Relaxed structures: Pm-3m CoAl(110) on R-3c GaF3(10-14)

3 cells of CoAl(110) on 1 of GaF3(10-14), with [1-11] along [1-210]; the film is strained by +2.9% and −1.0% in the plane and −0.3% along its normal. The learned potential PET-MAD placed the film on the substrate, for up to three pairs of terminations. DFT then relaxed up to 6 Å on each side of the interface, with the rest of the substrate held and the rest of the film rigid, and the same atoms of each slab alone.

The interface (18 Al, 18 Co, 42 F and 14 Ga atoms), relaxed in r2SCAN+rVV10:
92
Lattice="4.8291 0 0 0 7.1002 0 0 0 43.2" pbc="T T F"
F 3.912 1.962 6.839
F 0.884 5.488 6.804
Ga 4.777 1.603 8.293
Ga 0.054 5.149 8.283
F 0.667 3.361 8.39
F 4.177 6.912 8.389
F 1.535 1.047 9.129
F 3.299 4.604 9.13
F 3.895 1.953 9.912
F 0.94 5.499 9.9
Ga 2.387 1.333 10.826
F 1.767 3.12 10.85
Ga 2.441 4.882 10.827
F 3.059 6.668 10.852
F 0.863 0.761 11.756
F 3.971 4.313 11.751
F 3.293 1.643 12.47
F 1.536 5.193 12.47
Ga 0 1.063 13.412
F 0.657 2.838 13.412
Ga 0 4.613 13.412
F 4.172 6.388 13.412
F 1.536 0.483 14.354
F 3.293 4.033 14.354
F 3.951 1.377 15.059
F 0.879 4.927 15.059
Ga 2.415 0.797 16.001
F 1.757 2.572 16.001
Ga 2.415 4.347 16.001
F 3.072 6.122 16.001
F 0.879 0.217 16.943
F 3.951 3.767 16.943
F 3.293 1.111 17.648
F 1.536 4.661 17.648
Ga 0 0.531 18.59
F 0.657 2.306 18.59
Ga 0 4.081 18.59
F 4.172 5.856 18.59
F 3.258 3.495 19.439
F 1.454 7.065 19.655
F 3.889 0.832 20.231
F 0.85 4.405 20.219
Ga 2.425 3.832 21.062
F 3.058 5.611 21.128
F 1.76 2.063 21.18
Ga 2.395 0.28 21.291
F 3.978 3.195 21.927
F 1.009 6.834 22.467
F 1.624 4.194 22.704
F 3.369 0.634 22.888
Ga 0.046 3.595 23.479
F 4.144 5.285 23.648
F 0.764 1.91 23.706
Ga 4.748 0.104 24.105
F 3.513 2.989 24.699
F 1.058 4.05 25.105
Al 3.739 2.443 26.416
Co 4.562 0.148 26.504
Al 2.143 0.159 26.456
Al 0.492 4.987 26.549
Co 1.363 2.508 26.726
Co 2.945 4.908 26.748
Al 0.491 1.327 28.517
Co 2.915 1.343 28.538
Co 4.521 3.709 28.523
Al 3.735 6.111 28.541
Al 2.109 3.718 28.573
Co 1.313 6.095 28.558
Al 2.111 0.17 30.52
Co 4.525 0.171 30.527
Co 1.302 2.526 30.525
Al 3.721 2.535 30.511
Al 0.495 4.896 30.513
Co 2.913 4.906 30.531
Al 0.498 1.351 32.51
Co 2.913 1.351 32.503
Al 2.107 3.718 32.51
Co 4.523 3.718 32.503
Co 1.304 6.085 32.503
Al 3.717 6.085 32.51
Al 2.107 0.168 34.495
Co 4.521 0.168 34.452
Co 1.302 2.534 34.452
Al 3.717 2.535 34.495
Al 0.497 4.901 34.495
Co 2.912 4.901 34.452
Co 2.913 1.35 36.377
Co 4.523 3.717 36.377
Co 1.304 6.084 36.377
Al 0.498 1.353 36.527
Al 2.107 3.72 36.527
Al 3.717 6.086 36.527

The strained slab of Pm-3m CoAl(110) alone (18 Al and 18 Co atoms), relaxed in r2SCAN+rVV10:
36
Lattice="4.8291 0 0 0 7.1002 0 0 0 23.04" pbc="T T F"
Al 1.879 0.092 6.468
Al 3.488 2.459 6.468
Al 0.269 4.826 6.468
Co 4.293 0.093 6.649
Co 1.073 2.458 6.649
Co 2.683 4.825 6.649
Al 0.269 1.276 8.537
Al 1.878 3.642 8.536
Al 3.488 6.009 8.536
Co 2.683 1.275 8.564
Co 4.293 3.642 8.564
Co 1.073 6.009 8.564
Al 1.878 0.092 10.522
Co 4.293 0.092 10.532
Co 1.073 2.459 10.532
Al 3.488 2.459 10.523
Al 0.269 4.825 10.522
Co 2.683 4.825 10.532
Al 0.268 1.275 12.514
Co 2.683 1.275 12.506
Al 1.878 3.642 12.514
Co 4.293 3.642 12.506
Co 1.074 6.008 12.506
Al 3.487 6.008 12.514
Al 1.878 0.092 14.498
Co 4.292 0.091 14.456
Co 1.072 2.458 14.456
Al 3.487 2.458 14.498
Al 0.268 4.825 14.498
Co 2.682 4.825 14.456
Co 2.683 1.274 16.381
Co 4.293 3.641 16.381
Co 1.074 6.008 16.381
Al 0.268 1.277 16.53
Al 1.878 3.643 16.53
Al 3.487 6.01 16.53
